Relaxed structures from a DFT study of SH on Te's site in free-standing monolayer 2H-MoTe2

They can include metastable forms and reference structures, such as a clean host or a free molecule. Learned potentials proposed many of the starting structures, and made any amorphous part.

A slab (HMo36STe71, net moment 1 μB), relaxed in HSE06:
109
Lattice="21.0747 0 0 -10.5374 18.2512 0 0 0 20" pbc="T T F"
Te -0.085 1.987 8.074
Te -8.8 17.192 8.246
Te 7.055 2.023 8.287
Te 10.542 2.03 8.318
Te 14.04 2.026 8.308
Te 17.532 2.021 8.275
Te 3.54 2.071 8.286
Te 1.803 5.025 8.344
Te -1.75 5.056 8.272
Te 5.293 5.087 8.316
Te 8.787 5.071 8.33
Te 12.296 5.07 8.322
Te 15.802 5.067 8.297
Te -3.502 8.1 8.32
Te 0.017 8.104 8.297
Te 7.026 8.13 8.33
Te 10.538 8.111 8.326
Te 14.053 8.108 8.322
Te 3.527 8.159 8.278
Te -5.267 11.145 8.318
Te 12.295 11.147 8.324
Te -1.756 11.15 8.318
Te 1.755 11.158 8.329
Te 5.274 11.175 8.319
Te 8.781 11.155 8.322
Te -7.027 14.186 8.312
Te -3.52 14.196 8.32
Te -0.006 14.198 8.315
Te 3.504 14.2 8.316
Te 7.019 14.199 8.314
Te 10.528 14.18 8.302
Te -5.284 17.248 8.295
Te -1.765 17.239 8.323
Te 1.747 17.238 8.318
Te 5.249 17.23 8.293
Te 8.764 17.219 8.269
Mo -0.03 0.069 10.024
H 1.718 0.928 9.982
Mo 1.546 2.86 10.025
Mo -1.706 2.973 10.02
Mo 3.472 0.006 10.059
Mo 7.001 0.013 10.096
Mo 10.535 0.006 10.106
Mo 14.053 0.001 10.096
Mo 5.346 3.04 10.09
Mo 8.784 3.026 10.108
Mo 12.299 3.039 10.106
Mo 15.805 3.044 10.085
Mo 17.571 6.043 10.084
Mo -0.013 6.065 10.064
Mo 7.038 6.101 10.11
Mo 10.548 6.084 10.113
Mo 14.063 6.077 10.104
Mo 3.569 6.186 10.094
Mo -5.263 9.118 10.106
Mo -1.734 9.114 10.097
Mo 1.766 9.112 10.099
Mo 8.787 9.136 10.114
Mo 12.298 9.121 10.112
Mo 5.26 9.158 10.11
Mo -7.023 12.165 10.106
Mo -3.519 12.162 10.105
Mo -0.01 12.176 10.105
Mo 3.518 12.182 10.108
Mo 7.032 12.183 10.108
Mo 10.537 12.172 10.106
Mo -5.286 15.227 10.095
Mo -1.762 15.209 10.104
Mo 1.749 15.211 10.105
Mo 5.264 15.221 10.098
Mo 8.789 15.222 10.088
Mo 12.273 15.21 10.085
Mo 7.023 18.246 10.061
S -0.108 1.981 11.504
Te 17.601 2.027 11.838
Te 3.471 2.066 11.832
Te -1.724 4.992 11.841
Te 1.771 4.972 11.783
Te 8.8 17.278 11.85
Te 7.035 2.02 11.911
Te 10.544 2.028 11.897
Te 14.064 2.027 11.885
Te 5.276 5.074 11.882
Te 8.784 5.067 11.892
Te 12.305 5.067 11.895
Te 15.823 5.056 11.886
Te -3.492 8.079 11.872
Te 0.014 8.068 11.877
Te 3.515 8.145 11.926
Te 7.021 8.127 11.894
Te 10.54 8.111 11.901
Te 14.06 8.103 11.894
Te -5.266 11.145 11.895
Te -1.756 11.141 11.888
Te 1.752 11.15 11.881
Te 5.273 11.177 11.9
Te 8.783 11.163 11.899
Te 12.295 11.154 11.894
Te -7.038 14.207 11.88
Te -3.528 14.202 11.884
Te -0.007 14.199 11.896
Te 3.511 14.207 11.892
Te 7.03 14.22 11.884
Te 10.531 14.205 11.886
Te -1.774 17.242 11.882
Te 1.757 17.242 11.888
Te -8.836 17.252 11.864
Te -5.316 17.265 11.872
Te 5.282 17.25 11.877

A slab (HMo36STe71, charge -1), relaxed in r2SCAN+rVV10:
109
Lattice="21.2375 0 0 -10.6187 18.3922 0 0 0 20" pbc="T T F"
Te -0.138 2.121 8.014
Te -5.163 17.284 8.11
Te 17.629 2.058 8.223
Te 1.741 5.091 8.22
Te 5.282 5.07 8.246
Te 15.886 5.132 8.249
Te -1.818 5.159 8.223
Te -0.002 8.179 8.245
Te 10.635 14.344 8.246
Te 5.302 17.367 8.245
Te 8.847 17.4 8.22
Te 3.487 1.952 8.315
Te 7.058 1.995 8.285
Te 10.603 2.032 8.267
Te 14.125 2.046 8.268
Te 8.817 5.09 8.288
Te 12.355 5.116 8.279
Te 3.537 8.142 8.282
Te -3.56 8.199 8.267
Te 7.07 8.16 8.281
Te 10.601 8.183 8.276
Te 14.134 8.197 8.28
Te -1.747 11.229 8.271
Te 1.792 11.223 8.274
Te 5.324 11.229 8.276
Te -5.309 11.257 8.267
Te 8.855 11.251 8.282
Te 12.387 11.274 8.287
Te -7.049 14.348 8.29
Te -3.486 14.272 8.277
Te 0.041 14.279 8.263
Te 3.562 14.29 8.275
Te 7.102 14.32 8.281
Te -1.719 17.339 8.281
Te 1.788 17.353 8.27
Te -8.804 17.459 8.311
H 1.488 1.187 9.932
Mo 17.69 0.017 10.021
Mo -0.095 0.243 9.986
Mo 1.51 3.022 9.987
Mo 5.273 3.061 10.048
Mo 15.899 3.091 10.042
Mo 19.452 3.073 9.97
Mo -0.02 6.126 10.021
Mo 17.659 6.141 10.042
Mo -8.871 15.362 10.048
Mo -6.751 18.191 10.029
Mo 8.838 3.032 10.067
Mo 12.361 3.064 10.066
Mo 3.512 6.067 10.051
Mo 7.031 6.109 10.068
Mo 10.59 6.14 10.072
Mo 14.136 6.141 10.063
Mo -5.323 9.218 10.066
Mo -1.761 9.183 10.057
Mo 1.761 9.174 10.06
Mo 5.307 9.184 10.071
Mo 8.841 9.198 10.074
Mo 12.364 9.215 10.072
Mo -3.518 12.23 10.068
Mo 0.028 12.248 10.068
Mo 3.561 12.246 10.071
Mo -7.059 12.283 10.067
Mo 7.085 12.267 10.071
Mo 10.613 12.311 10.068
Mo -1.708 15.287 10.067
Mo 1.793 15.307 10.068
Mo 5.323 15.342 10.06
Mo -5.215 15.374 10.057
Mo 8.886 15.377 10.05
Mo -3.539 18.293 10.058
Mo 0.037 18.388 10.068
Mo 3.553 18.388 10.057
S -0.171 2.14 11.479
Te 3.421 1.958 11.726
Te -8.843 17.512 11.73
Te 7.036 1.996 11.831
Te 14.151 2.049 11.845
Te 17.704 2.069 11.801
Te 1.704 5.027 11.825
Te -1.791 5.088 11.801
Te -0.005 8.138 11.848
Te 3.525 8.123 11.841
Te -3.55 8.176 11.845
Te 7.113 14.34 11.842
Te -7.06 14.366 11.827
Te -1.728 17.343 11.849
Te 5.336 17.39 11.847
Te 8.883 17.464 11.824
Te 10.605 2.032 11.869
Te 5.263 5.057 11.867
Te 8.812 5.087 11.852
Te 12.364 5.114 11.857
Te 15.907 5.119 11.851
Te 7.066 8.155 11.863
Te 10.603 8.182 11.871
Te 14.141 8.191 11.856
Te -1.747 11.218 11.858
Te 1.789 11.214 11.859
Te 5.323 11.229 11.867
Te -5.309 11.255 11.868
Te 8.857 11.258 11.861
Te 12.388 11.28 11.853
Te -3.495 14.278 11.852
Te 0.04 14.28 11.873
Te 3.569 14.298 11.858
Te 10.638 14.368 11.867
Te 1.798 17.359 11.859
Te -5.195 17.302 11.986

A slab (HMo36STe71, charge -1, net moment 2 μB), relaxed in r2SCAN+rVV10:
109
Lattice="21.2375 0 0 -10.6187 18.3922 0 0 0 20" pbc="T T F"
Te -0.018 2.062 8.086
Te 17.691 2.043 8.232
Te -1.77 5.126 8.233
Te 1.764 5.175 8.183
Te -5.23 17.322 8.179
Te 8.815 17.355 8.18
Te 3.488 2.022 8.288
Te 7.061 2.031 8.275
Te 10.613 2.044 8.274
Te 14.151 2.046 8.267
Te 5.293 5.104 8.261
Te 8.833 5.103 8.286
Te 12.379 5.11 8.279
Te 15.923 5.112 8.26
Te -3.542 8.181 8.268
Te -0.004 8.203 8.251
Te 3.542 8.187 8.275
Te 7.074 8.173 8.279
Te 10.612 8.173 8.281
Te 14.152 8.176 8.279
Te -5.307 11.237 8.273
Te -1.762 11.245 8.268
Te 1.776 11.249 8.271
Te 5.311 11.245 8.274
Te 8.846 11.238 8.277
Te 12.387 11.245 8.284
Te -7.063 14.305 8.271
Te -3.518 14.288 8.275
Te 0.013 14.303 8.268
Te 3.541 14.304 8.27
Te 7.079 14.306 8.274
Te 10.615 14.307 8.261
Te -8.843 17.356 8.252
Te -1.748 17.364 8.276
Te 1.773 17.368 8.269
Te 5.295 17.368 8.252
H 1.414 0.793 9.934
Mo 21.128 0.04 9.984
Mo -1.726 3.044 9.98
Mo 15.935 3.066 10.046
Mo 1.647 3.198 9.998
Mo -3.536 6.125 10.046
Mo 3.513 6.126 10.05
Mo 0.011 6.15 10.025
Mo 12.384 15.312 10.047
Mo 8.852 15.365 10.046
Mo -6.911 18.272 10.026
Mo 7.088 18.382 10.022
Mo 10.634 0.002 10.067
Mo 14.161 0.002 10.058
Mo 8.839 3.049 10.069
Mo 5.297 3.076 10.053
Mo 12.385 3.064 10.067
Mo 7.053 6.129 10.068
Mo 10.61 6.13 10.074
Mo 14.159 6.127 10.066
Mo -5.31 9.195 10.068
Mo -1.768 9.204 10.058
Mo 1.763 9.206 10.06
Mo 5.311 9.207 10.07
Mo 8.844 9.196 10.074
Mo 12.383 9.196 10.074
Mo -3.531 12.247 10.067
Mo -7.068 12.265 10.068
Mo 0.007 12.265 10.067
Mo 3.544 12.266 10.069
Mo 7.079 12.263 10.069
Mo 10.607 12.271 10.067
Mo -5.279 15.341 10.057
Mo -1.748 15.316 10.066
Mo 1.776 15.326 10.067
Mo 5.306 15.335 10.058
Mo -3.545 18.358 10.057
S -0.039 2.072 11.388
Te 3.43 2.019 11.761
Te 7.043 2.028 11.845
Te 14.174 2.047 11.849
Te 17.758 2.048 11.803
Te -1.742 5.063 11.803
Te 15.943 5.1 11.847
Te -3.531 8.161 11.848
Te -0.005 8.168 11.844
Te 3.531 8.169 11.846
Te -7.074 14.326 11.845
Te 7.091 14.327 11.844
Te 10.615 14.332 11.847
Te -8.877 17.417 11.784
Te 5.327 17.387 11.841
Te 10.614 2.043 11.863
Te 1.734 5.121 11.869
Te 5.273 5.094 11.854
Te 8.828 5.099 11.857
Te 12.387 5.107 11.861
Te 7.069 8.17 11.864
Te 10.613 8.173 11.868
Te 14.159 8.171 11.861
Te -5.306 11.238 11.863
Te -1.761 11.236 11.861
Te 1.774 11.24 11.86
Te 5.311 11.247 11.866
Te 8.847 11.246 11.865
Te 12.387 11.253 11.857
Te -3.526 14.295 11.852
Te 0.013 14.303 11.865
Te 3.549 14.312 11.86
Te -5.26 17.338 11.914
Te -1.758 17.367 11.852
Te 1.782 17.372 11.859
Te 8.851 17.412 11.862

A slab (HMo36STe71, charge -1), relaxed in r2SCAN+rVV10:
109
Lattice="21.2375 0 0 -10.6187 18.3922 0 0 0 20" pbc="T T F"
Te -0.112 1.987 8.039
Te 7.119 2.045 8.309
Te 10.626 2.041 8.349
Te 14.145 2.034 8.339
Te 17.665 2.033 8.314
Te 3.602 2.135 8.326
Te -1.768 5.084 8.294
Te 5.353 5.143 8.32
Te 15.92 5.1 8.326
Te 0.012 8.147 8.318
Te 3.548 8.184 8.32
Te -5.315 11.236 8.346
Te -1.777 11.228 8.347
Te 5.3 11.246 8.346
Te -7.09 14.315 8.342
Te -3.552 14.308 8.345
Te -0.014 14.298 8.343
Te 3.52 14.297 8.346
Te 7.055 14.299 8.343
Te 10.598 14.301 8.328
Te -8.881 17.346 8.275
Te 8.81 17.347 8.294
Te -5.335 17.397 8.317
Te 1.755 17.361 8.348
Te 5.276 17.355 8.318
Te 1.819 5.002 8.405
Te 8.858 5.111 8.371
Te 12.39 5.108 8.358
Te -3.534 8.156 8.351
Te 7.079 8.196 8.365
Te 10.618 8.177 8.355
Te 14.159 8.172 8.354
Te 1.762 11.223 8.361
Te 8.84 11.243 8.357
Te 12.384 11.241 8.358
Te -1.783 17.373 8.357
Mo 21.142 0.128 10.046
H 1.786 0.906 10.02
Mo 1.486 2.769 10.04
Mo 3.512 0.043 10.086
Mo 7.051 0.026 10.13
Mo 10.618 0.001 10.144
Mo -1.696 2.985 10.052
Mo 8.856 3.036 10.147
Mo 5.449 3.132 10.126
Mo 12.395 3.057 10.146
Mo 15.917 3.065 10.123
Mo -0.028 6.099 10.093
Mo 14.174 6.123 10.142
Mo 17.703 6.079 10.118
Mo 3.635 6.182 10.13
Mo 7.084 6.151 10.15
Mo -5.307 9.192 10.141
Mo -1.749 9.174 10.13
Mo 1.771 9.154 10.134
Mo 5.284 9.22 10.147
Mo 12.388 9.193 10.149
Mo -7.079 12.271 10.14
Mo -3.552 12.256 10.139
Mo -0.017 12.259 10.14
Mo 3.538 12.261 10.144
Mo 7.063 12.268 10.145
Mo 10.608 12.277 10.141
Mo -1.78 15.32 10.139
Mo 1.752 15.317 10.141
Mo 5.29 15.333 10.133
Mo 8.834 15.329 10.122
Mo 12.352 15.336 10.116
Mo -5.326 15.352 10.127
Mo 3.536 18.384 10.133
Mo 7.056 18.374 10.094
Mo 10.633 6.14 10.153
Mo 8.858 9.207 10.152
S -0.127 1.986 11.6
Te 3.52 2.127 11.841
Te 1.779 4.942 11.779
Te 10.628 2.037 11.944
Te 14.17 2.034 11.93
Te 17.739 2.037 11.87
Te -1.738 5.019 11.883
Te 8.854 5.105 11.93
Te 12.401 5.105 11.937
Te 15.944 5.09 11.931
Te -3.522 8.136 11.91
Te 0.009 8.107 11.919
Te 7.072 8.195 11.936
Te 10.621 8.178 11.949
Te 14.167 8.169 11.936
Te -5.313 11.238 11.935
Te -1.777 11.218 11.927
Te 1.758 11.214 11.918
Te 5.299 11.249 11.946
Te 8.843 11.254 11.938
Te 12.385 11.251 11.931
Te -7.102 14.338 11.914
Te -3.563 14.315 11.925
Te -0.016 14.298 11.937
Te 3.527 14.305 11.934
Te 7.068 14.322 11.926
Te 10.602 14.328 11.927
Te -8.92 17.414 11.888
Te -5.373 17.416 11.91
Te -1.795 17.374 11.919
Te 1.765 17.364 11.931
Te 5.312 17.376 11.923
Te 8.854 17.412 11.885
Te 7.095 2.039 11.961
Te 5.333 5.127 11.953
Te 3.533 8.169 11.956

A slab (HMo36STe71, charge -1), relaxed in r2SCAN+rVV10:
109
Lattice="21.2375 0 0 -10.6187 18.3922 0 0 0 20" pbc="T T F"
Te 0.007 2.05 8.102
Te 17.695 2.033 8.237
Te 3.545 2.066 8.231
Te -1.772 5.105 8.228
Te 1.779 5.142 8.213
Te -5.245 17.346 8.192
Te 8.781 17.337 8.158
Te 7.076 2.03 8.295
Te 10.618 2.043 8.279
Te 14.154 2.042 8.265
Te 5.308 5.122 8.268
Te 8.845 5.108 8.278
Te 12.385 5.111 8.283
Te 15.926 5.107 8.263
Te -3.543 8.174 8.27
Te -0.001 8.182 8.261
Te 3.542 8.189 8.263
Te 7.08 8.18 8.285
Te 10.617 8.178 8.283
Te 14.155 8.177 8.276
Te -5.311 11.239 8.273
Te -1.769 11.239 8.267
Te 1.77 11.243 8.274
Te 5.307 11.242 8.274
Te 8.847 11.243 8.272
Te 12.386 11.252 8.289
Te -7.076 14.314 8.259
Te -3.534 14.302 8.288
Te 0.007 14.297 8.269
Te 3.535 14.299 8.267
Te 7.072 14.3 8.277
Te 10.613 14.319 8.261
Te -8.827 17.398 8.29
Te -1.744 17.359 8.263
Te 1.768 17.362 8.272
Te 5.282 17.361 8.251
H 1.305 0.74 9.937
Mo 3.735 0.022 10.024
Mo 21.06 0.013 9.984
Mo -1.714 3.034 9.983
Mo 1.756 3.116 9.993
Mo 15.938 3.059 10.047
Mo -3.529 6.115 10.047
Mo 0.004 6.112 10.025
Mo 12.389 15.313 10.047
Mo 8.846 15.367 10.046
Mo 7.075 18.369 10.024
Mo 14.155 0 10.059
Mo 5.284 3.085 10.054
Mo 8.854 3.068 10.07
Mo 12.395 3.062 10.069
Mo 3.517 6.149 10.051
Mo 7.078 6.132 10.069
Mo 10.612 6.133 10.075
Mo 14.166 6.132 10.067
Mo -1.771 9.196 10.058
Mo 1.772 9.197 10.059
Mo 5.3 9.205 10.07
Mo 8.853 9.209 10.075
Mo 12.389 9.197 10.074
Mo 15.925 9.195 10.068
Mo -3.538 12.245 10.067
Mo -7.067 12.28 10.067
Mo -0.003 12.258 10.066
Mo 3.54 12.266 10.069
Mo 7.079 12.254 10.069
Mo 10.6 12.283 10.066
Mo -1.745 15.327 10.066
Mo 1.774 15.317 10.067
Mo 5.295 15.33 10.059
Mo -5.32 15.359 10.056
Mo -3.529 18.328 10.058
Mo 0.008 18.386 10.068
S -0.012 2.061 11.374
Te -8.866 17.457 11.744
Te 7.057 2.026 11.828
Te 17.761 2.037 11.802
Te 3.483 2.058 11.817
Te -1.742 5.045 11.812
Te 1.749 5.087 11.836
Te 5.288 5.113 11.849
Te 15.946 5.095 11.847
Te -0.002 8.148 11.835
Te -3.532 8.154 11.848
Te -3.543 14.308 11.838
Te 7.084 14.32 11.841
Te 10.614 14.344 11.848
Te 5.314 17.379 11.844
Te 10.62 2.041 11.861
Te 14.177 2.042 11.853
Te 8.84 5.105 11.867
Te 12.393 5.108 11.859
Te 3.53 8.172 11.859
Te 7.074 8.177 11.859
Te 10.618 8.178 11.868
Te 14.161 8.173 11.864
Te -5.31 11.24 11.863
Te -1.768 11.23 11.861
Te 1.768 11.234 11.857
Te 5.307 11.244 11.866
Te 8.849 11.252 11.87
Te 12.386 11.26 11.851
Te -7.086 14.334 11.856
Te 0.006 14.297 11.864
Te 3.542 14.306 11.864
Te -5.277 17.363 11.898
Te -1.754 17.361 11.865
Te 1.777 17.366 11.858
Te 8.821 17.394 11.884

A slab (HMo36STe71, charge -1, net moment 2 μB), relaxed in r2SCAN+rVV10:
109
Lattice="21.2375 0 0 -10.6187 18.3922 0 0 0 20" pbc="T T F"
Te -0.099 2.192 8.033
Te -5.224 17.313 8.211
Te 3.509 2.017 8.31
Te 7.068 2.022 8.319
Te 10.615 2.045 8.313
Te 14.149 2.052 8.314
Te 17.669 2.068 8.269
Te 1.754 5.136 8.257
Te 5.29 5.098 8.299
Te 8.831 5.105 8.329
Te 12.371 5.119 8.322
Te 15.904 5.135 8.295
Te -1.811 5.188 8.262
Te -3.553 8.211 8.306
Te -0.002 8.206 8.288
Te 3.535 8.172 8.318
Te 7.071 8.172 8.323
Te 10.608 8.183 8.323
Te 14.147 8.191 8.324
Te -5.301 11.247 8.31
Te -1.754 11.248 8.312
Te 1.781 11.246 8.314
Te 5.311 11.236 8.317
Te 8.846 11.245 8.333
Te 12.397 11.254 8.335
Te -7.05 14.303 8.294
Te -3.513 14.29 8.327
Te 0.024 14.303 8.309
Te 3.557 14.308 8.324
Te 7.081 14.3 8.299
Te 10.627 14.299 8.294
Te -1.737 17.363 8.318
Te 1.787 17.371 8.313
Te 5.321 17.375 8.289
Te 8.892 17.376 8.316
Te -8.875 17.392 8.364
Mo -0.072 0.375 10.021
H 1.564 1.252 9.959
Mo -1.746 3.115 10.015
Mo 1.572 3.076 10.024
Mo 10.643 0.007 10.11
Mo 14.179 0 10.1
Mo 17.699 0.03 10.064
Mo 8.84 3.049 10.11
Mo 5.289 3.068 10.089
Mo 12.378 3.071 10.11
Mo 15.929 3.097 10.086
Mo 3.512 6.105 10.092
Mo 7.045 6.123 10.111
Mo 10.603 6.14 10.117
Mo 14.15 6.14 10.108
Mo -0.014 6.154 10.063
Mo 17.671 6.162 10.088
Mo -5.312 9.215 10.112
Mo -1.763 9.203 10.101
Mo 1.76 9.198 10.102
Mo 5.302 9.194 10.114
Mo 8.84 9.192 10.119
Mo 12.378 9.2 10.118
Mo -3.525 12.242 10.111
Mo -7.042 12.276 10.113
Mo 0.015 12.267 10.11
Mo 3.549 12.256 10.113
Mo 7.062 12.272 10.115
Mo 10.619 12.276 10.115
Mo 12.411 15.243 10.096
Mo -5.287 15.342 10.101
Mo -1.733 15.318 10.109
Mo 1.78 15.329 10.11
Mo 5.335 15.345 10.103
Mo 8.855 15.271 10.096
Mo -6.87 18.281 10.069
Mo -3.539 18.349 10.099
S -0.119 2.218 11.541
Te 3.439 2.019 11.808
Te 17.744 2.078 11.842
Te -1.78 5.118 11.85
Te 8.926 17.439 11.811
Te -8.908 17.452 11.759
Te 7.045 2.021 11.881
Te 10.615 2.044 11.908
Te 14.174 2.053 11.885
Te 1.718 5.071 11.868
Te 5.27 5.083 11.898
Te 8.825 5.1 11.898
Te 12.379 5.115 11.903
Te 15.926 5.122 11.895
Te -3.54 8.187 11.896
Te -0.004 8.165 11.89
Te 3.522 8.152 11.889
Te 7.065 8.165 11.908
Te 10.609 8.181 11.915
Te 14.154 8.184 11.904
Te -5.298 11.246 11.916
Te -1.752 11.237 11.904
Te 1.778 11.236 11.904
Te 5.309 11.236 11.912
Te 8.846 11.25 11.902
Te 12.399 11.259 11.898
Te -7.057 14.322 11.914
Te -3.52 14.297 11.889
Te 0.023 14.304 11.911
Te 3.563 14.315 11.894
Te 7.089 14.32 11.912
Te 10.628 14.322 11.913
Te -1.747 17.367 11.894
Te 1.796 17.376 11.9
Te 5.354 17.397 11.888
Te -5.253 17.332 11.967

A slab (HMo36STe71, charge -1, net moment 2 μB), relaxed in HSE06:
109
Lattice="21.0747 0 0 -10.5374 18.2512 0 0 0 20" pbc="T T F"
Te -0.011 2.042 8.1
Te 17.556 2.026 8.223
Te -1.753 5.087 8.228
Te 1.749 5.154 8.161
Te -0.006 8.147 8.242
Te 10.53 14.195 8.25
Te -5.184 17.186 8.163
Te 5.252 17.235 8.243
Te 8.736 17.216 8.163
Te 3.452 2.006 8.294
Te 7.005 2.016 8.266
Te 10.532 2.029 8.263
Te 14.042 2.032 8.257
Te 5.25 5.066 8.251
Te 8.764 5.064 8.278
Te 12.284 5.072 8.268
Te 15.803 5.073 8.252
Te -3.516 8.119 8.257
Te 3.515 8.129 8.267
Te 7.02 8.112 8.267
Te 10.531 8.111 8.27
Te 14.043 8.113 8.269
Te -5.266 11.151 8.262
Te -1.75 11.161 8.259
Te 1.761 11.166 8.26
Te 5.27 11.16 8.262
Te 8.776 11.15 8.266
Te 12.292 11.159 8.275
Te -7.009 14.196 8.263
Te -3.491 14.179 8.265
Te 0.012 14.195 8.257
Te 3.512 14.196 8.259
Te 7.023 14.195 8.265
Te -8.781 17.225 8.258
Te -1.734 17.233 8.268
Te 1.758 17.236 8.259
H 1.368 0.761 9.93
Mo 14.05 0.003 10.041
Mo 20.939 0.022 9.972
Mo -1.718 3.021 9.968
Mo 15.814 3.041 10.03
Mo 5.259 3.057 10.037
Mo 1.633 3.213 9.986
Mo -3.509 6.082 10.03
Mo 0.015 6.113 10.011
Mo 3.485 6.083 10.033
Mo 14.05 6.08 10.048
Mo -1.758 9.136 10.041
Mo 1.747 9.142 10.043
Mo 0.007 12.174 10.049
Mo 10.521 12.176 10.049
Mo -5.235 15.222 10.041
Mo -1.734 15.198 10.049
Mo 1.761 15.209 10.049
Mo 5.262 15.218 10.041
Mo 8.782 15.245 10.03
Mo 12.285 15.185 10.031
Mo -6.842 18.121 10.014
Mo -3.517 18.219 10.042
Mo 7.031 18.24 10.008
Mo 10.554 0.005 10.05
Mo 8.771 3.024 10.052
Mo 12.289 3.043 10.05
Mo 6.996 6.087 10.051
Mo 10.529 6.085 10.056
Mo -5.27 9.125 10.05
Mo 5.273 9.14 10.052
Mo 8.777 9.124 10.056
Mo 12.287 9.124 10.056
Mo -7.011 12.17 10.051
Mo -3.506 12.153 10.05
Mo 3.516 12.174 10.051
Mo 7.024 12.166 10.051
S -0.033 2.054 11.359
Te 3.396 2.006 11.728
Te -8.814 17.282 11.75
Te 6.988 2.013 11.822
Te 10.533 2.028 11.84
Te 14.065 2.032 11.825
Te 17.62 2.03 11.783
Te -1.727 5.028 11.779
Te 5.232 5.058 11.831
Te 8.759 5.061 11.83
Te 12.292 5.069 11.837
Te 15.822 5.062 11.822
Te -3.506 8.1 11.826
Te -0.008 8.114 11.822
Te 3.504 8.112 11.82
Te 7.015 8.109 11.841
Te 10.531 8.111 11.844
Te 14.05 8.108 11.836
Te -5.266 11.151 11.84
Te -1.748 11.152 11.836
Te 1.759 11.158 11.836
Te 5.269 11.162 11.842
Te 8.777 11.158 11.841
Te 12.291 11.166 11.83
Te -7.019 14.215 11.82
Te -3.498 14.185 11.829
Te 0.012 14.195 11.842
Te 3.519 14.203 11.835
Te 7.034 14.215 11.818
Te 10.53 14.218 11.826
Te -1.743 17.235 11.827
Te 1.768 17.24 11.835
Te 5.282 17.253 11.817
Te 8.769 17.269 11.849
Te 1.721 5.105 11.862
Te -5.212 17.201 11.9

A slab (HMo36STe71, charge -1), relaxed in HSE06:
109
Lattice="21.0747 0 0 -10.5374 18.2512 0 0 0 20" pbc="T T F"
Te -0.141 2.108 8.029
Te -5.117 17.149 8.114
Te 17.486 2.045 8.226
Te 5.235 5.036 8.246
Te -1.81 5.126 8.226
Te 1.719 5.061 8.219
Te 15.756 5.097 8.25
Te -0.008 8.123 8.245
Te 10.549 14.24 8.245
Te 5.253 17.237 8.245
Te 8.768 17.273 8.219
Te 3.447 1.943 8.327
Te 6.996 1.98 8.292
Te 10.516 2.021 8.267
Te 14.008 2.035 8.269
Te 8.743 5.055 8.291
Te 12.253 5.082 8.281
Te -3.54 8.142 8.268
Te 3.504 8.083 8.286
Te 7.011 8.101 8.284
Te 10.514 8.124 8.277
Te 14.019 8.139 8.282
Te -1.738 11.146 8.273
Te 1.775 11.141 8.276
Te 5.279 11.147 8.277
Te -5.274 11.174 8.267
Te 8.782 11.169 8.284
Te 12.286 11.193 8.29
Te -6.998 14.244 8.292
Te -3.459 14.163 8.279
Te 0.04 14.171 8.263
Te 3.532 14.184 8.277
Te 7.045 14.215 8.286
Te -1.702 17.206 8.28
Te 1.771 17.224 8.273
Te -8.743 17.336 8.326
H 1.468 1.176 9.934
Mo 17.543 0.017 10.017
Mo -0.113 0.24 9.984
Mo 1.492 3.016 9.984
Mo 5.224 3.045 10.042
Mo 15.768 3.073 10.036
Mo 19.293 3.055 9.966
Mo 3.477 6.02 10.045
Mo -0.024 6.09 10.016
Mo 17.516 6.1 10.036
Mo 12.266 15.246 10.042
Mo 8.817 15.27 10.045
Mo -6.688 18.055 10.024
Mo 10.571 0.001 10.062
Mo 14.059 0 10.051
Mo 8.767 3.012 10.062
Mo 12.259 3.045 10.061
Mo 6.968 6.066 10.062
Mo 10.502 6.099 10.067
Mo 14.021 6.099 10.057
Mo -1.753 9.115 10.051
Mo 1.74 9.107 10.055
Mo 5.262 9.119 10.066
Mo 8.769 9.131 10.069
Mo 12.262 9.148 10.067
Mo 15.786 9.153 10.06
Mo -3.497 12.137 10.062
Mo -7.008 12.193 10.061
Mo 0.025 12.157 10.062
Mo 3.531 12.156 10.065
Mo 7.026 12.176 10.065
Mo 10.524 12.224 10.062
Mo -5.174 15.249 10.052
Mo -1.692 15.171 10.061
Mo 1.777 15.192 10.062
Mo 5.276 15.231 10.055
Mo -3.501 18.15 10.052
S -0.177 2.129 11.466
Te 3.385 1.949 11.706
Te -8.779 17.387 11.706
Te 6.975 1.98 11.814
Te 14.035 2.038 11.832
Te 17.559 2.058 11.787
Te 1.682 5 11.817
Te -1.784 5.056 11.787
Te 8.738 5.051 11.838
Te 12.263 5.079 11.843
Te 15.778 5.085 11.838
Te -3.529 8.118 11.832
Te -0.012 8.084 11.837
Te 3.492 8.063 11.826
Te 7.006 8.096 11.849
Te 14.026 8.133 11.843
Te -1.738 11.135 11.844
Te 1.772 11.131 11.847
Te 8.784 11.176 11.849
Te 12.288 11.199 11.838
Te -3.467 14.169 11.839
Te 3.539 14.192 11.846
Te 7.055 14.235 11.826
Te -7.009 14.262 11.813
Te -1.712 17.21 11.838
Te 1.781 17.23 11.845
Te 5.286 17.26 11.837
Te 8.803 17.334 11.817
Te 10.518 2.021 11.857
Te 5.216 5.022 11.857
Te 10.516 8.123 11.86
Te 5.278 11.147 11.856
Te -5.273 11.172 11.857
Te 0.039 14.172 11.862
Te 10.551 14.263 11.856
Te -5.148 17.166 11.971
